Relaxed structures: Pm-3m Ni3Si(111) on R-3 NaBiO3(0001)

4 cells of Ni3Si(111) on 3 of NaBiO3(0001), with [01-1] along [10-10]; the film is strained by −1.2% and −1.2% in the plane and +0.9% along its normal. The learned potential PET-MAD placed the film on the substrate, for up to three pairs of terminations. DFT then relaxed up to 6 Å on each side of the interface, with the rest of the substrate held and the rest of the film rigid, and the same atoms of each slab alone.

The interface (24 Bi, 24 Na, 72 Ni, 72 O and 24 Si atoms), relaxed in r2SCAN+rVV10:
216
Lattice="0 9.6631 0 -8.3685 -4.8316 0 0 0 44.8" pbc="T T F"
Na -5.58 -0.002 6.797
Na -2.791 4.829 6.797
Na -0.001 9.661 6.797
O -7.279 -3.023 7.526
O -4.554 -1.851 7.525
O -7.692 0.036 7.525
O -2.113 0.036 7.525
O -4.49 1.809 7.526
O -7.344 2.981 7.525
O -1.765 2.981 7.525
O -4.902 4.868 7.525
O -1.7 6.64 7.526
Bi -5.578 3.22 8.62
Bi 0.001 3.22 8.62
Bi -2.789 8.052 8.62
Bi -8.367 1.61 8.791
Bi -2.788 1.61 8.791
Bi -5.578 6.442 8.791
O -6.678 -1.796 9.896
O -3.473 -0.055 9.897
O -6.584 1.847 9.896
O -1.004 1.847 9.896
O -3.888 3.036 9.896
O -6.263 4.776 9.897
O -0.684 4.776 9.897
O -3.794 6.679 9.896
O -1.099 7.868 9.896
Na -5.58 -0.001 10.914
Na -0.001 -0.001 10.914
Na -2.791 4.83 10.914
Na -2.789 -1.611 11.786
Na -5.579 3.221 11.786
Na 0 3.221 11.786
O -7.396 -3.474 12.778
O -4.889 -1.521 12.778
O -7.241 0.163 12.778
O -1.662 0.163 12.778
O -4.606 1.358 12.778
O -7.679 3.31 12.778
O -2.1 3.311 12.778
O -4.452 4.995 12.778
O -1.817 6.189 12.778
Bi -5.579 -3.221 13.789
Bi -2.789 1.61 13.789
Bi 0 6.442 13.789
Bi -5.579 0 14.139
Bi 0 0 14.139
Bi -2.789 4.832 14.139
O -6.269 -1.7 15.15
O -3.762 0.253 15.15
O -6.707 1.447 15.15
O -1.127 1.447 15.15
O -3.479 3.132 15.15
O -6.552 5.084 15.15
O -0.973 5.084 15.15
O -3.917 6.279 15.15
O -0.69 7.963 15.15
Na -2.789 -1.611 16.142
Na -5.579 3.221 16.142
Na 0 3.221 16.142
Na -5.579 -3.221 16.996
Na -2.789 1.61 16.996
Na 0 6.442 16.996
O -7.679 -3.132 17.988
O -4.452 -1.447 17.988
O -7.396 -0.253 17.988
O -1.817 -0.253 17.988
O -4.889 1.7 17.988
O -7.241 3.384 17.988
O -1.662 3.385 17.988
O -4.606 4.579 17.988
O -2.1 6.532 17.988
Bi -5.579 0 18.999
Bi 0 0 18.999
Bi -2.789 4.832 18.999
Bi -2.789 -1.611 19.35
Bi -5.579 3.221 19.35
Bi 0 3.221 19.35
O -6.552 -1.358 20.36
O -3.917 -0.163 20.36
O -6.269 1.521 20.36
O -0.69 1.521 20.36
O -3.762 3.474 20.36
O -6.707 4.668 20.36
O -1.127 4.668 20.36
O -3.479 6.353 20.36
O -0.973 8.306 20.36
Na -5.57 -3.173 21.42
Na -2.752 1.576 21.421
Na -0.049 6.426 21.424
Na -5.535 0.085 22.1
Na -8.316 4.744 22.099
Na -2.893 4.825 22.099
O -4.697 -1.728 23.16
O -1.935 0.093 23.159
O -1.746 6.454 23.165
O -7.279 -3.278 23.382
O -7.476 0.163 23.384
O -1.993 3.104 23.381
O -4.486 1.412 23.686
O -7.691 3.167 23.682
O -4.575 5.06 23.679
Bi -2.792 -1.612 23.986
Bi -0.004 3.217 24.099
Bi -5.584 3.213 24.58
Bi -5.56 -3.147 24.74
Bi -2.731 1.55 24.739
Bi -0.084 6.415 24.743
Na -5.578 -0.076 25.111
Na -0.065 0.03 25.104
Na -2.734 4.86 25.102
O -6.505 1.748 25.997
O -3.85 3.149 25.997
O -6.394 4.749 25.995
O -6.856 -1.529 26.688
O -3.848 -0.074 26.716
O -0.691 1.864 26.706
O -0.839 4.488 26.701
O -3.598 6.346 26.697
O -0.929 8.198 26.701
Si 0 3.22 27.415
Ni -6.349 1.967 27.861
Ni -4.127 3.186 27.858
Ni -6.29 4.499 27.857
Ni -4.186 -1.634 27.986
Ni -2.132 -0.399 27.97
Si -8.307 3.216 28.048
Si -4.232 5.572 28.044
Ni -2.096 6.868 27.975
Ni -6.295 -2.787 28.144
Si -4.234 0.868 28.055
Ni -2.067 2.001 28.144
Ni -0.041 5.612 28.14
Ni -6.277 -0.417 28.163
Ni -0.024 0.79 28.168
Ni -2.101 4.444 28.169
Si -5.59 3.214 29.891
Ni -3.502 -0.399 29.981
Ni -5.591 0.834 30.013
Ni -7.67 2.006 30.011
Ni -3.502 2.017 30.012
Ni -7.647 4.404 30.013
Ni -3.532 4.404 30.013
Ni -5.596 5.622 30.013
Ni -3.501 6.827 29.978
Ni -1.391 8.05 29.971
Ni -7.69 -2.827 30.114
Si -5.584 -1.615 30.058
Ni -7.678 -0.414 30.111
Si -1.409 0.795 30.057
Ni -1.406 3.224 30.116
Si -1.407 5.639 30.058
Si -2.801 -1.618 32.032
Ni -4.892 -0.407 32.019
Si -6.984 0.802 32.048
Ni -2.806 0.792 32.027
Ni -4.892 2.016 32.021
Ni -6.979 3.206 32.023
Ni -4.904 4.419 32.024
Si -6.984 5.625 32.05
Ni -2.805 5.628 32.019
Ni -4.886 6.837 32.024
Ni -0.714 6.845 32.024
Ni -0.709 9.25 32.017
Ni -6.982 -1.623 32.074
Ni -0.716 2.005 32.075
Si -2.807 3.214 32.051
Ni -0.707 4.428 32.074
Ni -4.199 -1.617 34.05
Si -4.197 0.798 34.045
Ni -0.014 0.798 34.05
Ni -4.199 3.214 34.05
Si -0.013 3.214 34.045
Si -4.197 5.629 34.045
Ni -0.014 5.63 34.05
Si -0.013 8.045 34.045
Ni -6.286 -2.829 34.052
Ni -6.29 -0.415 34.051
Ni -2.101 -0.413 34.052
Ni -6.286 2.003 34.052
Ni -2.106 2.001 34.051
Ni -6.29 4.417 34.051
Ni -2.101 4.418 34.052
Ni -2.106 6.832 34.051
Ni -7.683 -2.826 36.041
Ni -7.69 -0.412 36.037
Ni -3.499 -0.411 36.041
Ni -5.595 0.792 36.042
Ni -7.683 2.005 36.041
Ni -3.506 2.004 36.037
Ni -1.411 3.208 36.042
Ni -7.69 4.419 36.037
Ni -3.499 4.421 36.041
Ni -5.595 5.624 36.042
Ni -3.506 6.835 36.037
Ni -1.411 8.039 36.042
Si -5.591 -1.615 36.077
Si -1.406 0.8 36.077
Si -5.591 3.216 36.077
Si -1.406 5.632 36.077
Si -6.989 -4.032 38.035
Ni -4.901 -2.811 38.036
Ni -6.972 -1.615 38.034
Si -2.805 -1.616 38.035
Ni -4.898 -0.416 38.041
Ni -0.717 -0.395 38.036
Si -6.989 0.799 38.035
Ni -2.788 0.801 38.034
Ni -4.901 2.021 38.036
Ni -0.714 2 38.041
Ni -6.972 3.217 38.034
Si -2.805 3.215 38.035
Ni -4.898 4.415 38.041
Ni -0.717 4.437 38.036
Ni -2.788 5.632 38.034
Ni -0.714 6.831 38.041

The strained slab of Pm-3m Ni3Si(111) alone (72 Ni and 24 Si atoms), relaxed in r2SCAN+rVV10:
96
Lattice="0 9.6631 0 -8.3685 -4.8316 0 0 0 23.04" pbc="T T F"
Ni -6.279 -2.805 6.517
Ni -4.202 -1.611 6.509
Ni -6.279 -0.409 6.508
Ni -2.095 -0.39 6.517
Si -4.193 0.805 6.49
Ni -0.018 0.805 6.509
Ni -6.278 2.027 6.518
Ni -2.094 2.006 6.508
Ni -4.202 3.221 6.508
Si -0.009 3.22 6.49
Ni -6.278 4.422 6.508
Ni -2.094 4.442 6.517
Si -4.193 5.636 6.49
Ni -0.018 5.637 6.508
Ni -2.095 6.838 6.508
Si -0.009 8.052 6.49
Ni -7.683 -2.831 8.51
Si -5.59 -1.617 8.482
Ni -7.681 -0.409 8.504
Ni -3.498 -0.414 8.51
Ni -5.595 0.797 8.51
Si -1.406 0.799 8.482
Ni -7.683 2.001 8.511
Ni -3.497 2.007 8.505
Si -5.59 3.215 8.482
Ni -1.411 3.214 8.51
Ni -7.68 4.422 8.505
Ni -3.499 4.417 8.51
Ni -5.595 5.63 8.509
Si -1.406 5.63 8.482
Ni -3.496 6.839 8.505
Ni -1.41 8.046 8.509
Si -6.986 -4.034 10.521
Ni -4.894 -2.822 10.507
Ni -6.983 -1.619 10.508
Si -2.802 -1.618 10.521
Ni -4.896 -0.41 10.509
Ni -0.71 -0.406 10.506
Si -6.986 0.797 10.521
Ni -2.798 0.797 10.508
Ni -4.894 2.01 10.507
Ni -0.712 2.006 10.51
Ni -6.983 3.212 10.508
Si -2.802 3.213 10.521
Ni -4.896 4.421 10.509
Ni -0.709 4.426 10.507
Ni -2.799 5.628 10.508
Ni -0.712 6.838 10.509
Ni -6.286 -2.83 12.523
Ni -4.199 -1.618 12.521
Ni -6.291 -0.415 12.522
Ni -2.102 -0.414 12.523
Si -4.197 0.797 12.516
Ni -0.014 0.798 12.521
Ni -6.286 2.002 12.523
Ni -2.106 2 12.522
Ni -4.199 3.214 12.521
Si -0.013 3.213 12.516
Ni -6.291 4.416 12.522
Ni -2.102 4.418 12.523
Si -4.197 5.629 12.516
Ni -0.014 5.629 12.521
Ni -2.106 6.832 12.522
Si -0.013 8.045 12.516
Ni -7.683 -2.827 14.511
Si -5.591 -1.616 14.548
Ni -7.69 -0.413 14.508
Ni -3.499 -0.411 14.511
Ni -5.595 0.792 14.513
Si -1.407 0.8 14.548
Ni -7.683 2.005 14.511
Ni -3.506 2.003 14.508
Si -5.591 3.216 14.548
Ni -1.411 3.207 14.513
Ni -7.69 4.419 14.508
Ni -3.499 4.42 14.511
Ni -5.595 5.623 14.513
Si -1.407 5.632 14.548
Ni -3.506 6.835 14.508
Ni -1.411 8.039 14.513
Si -6.989 -4.033 16.506
Ni -4.901 -2.811 16.507
Ni -6.972 -1.615 16.505
Si -2.805 -1.617 16.506
Ni -4.898 -0.417 16.511
Ni -0.717 -0.395 16.507
Si -6.989 0.799 16.506
Ni -2.788 0.8 16.505
Ni -4.901 2.021 16.507
Ni -0.714 1.999 16.511
Ni -6.972 3.216 16.505
Si -2.805 3.215 16.506
Ni -4.898 4.415 16.511
Ni -0.717 4.436 16.507
Ni -2.788 5.632 16.505
Ni -0.714 6.831 16.511
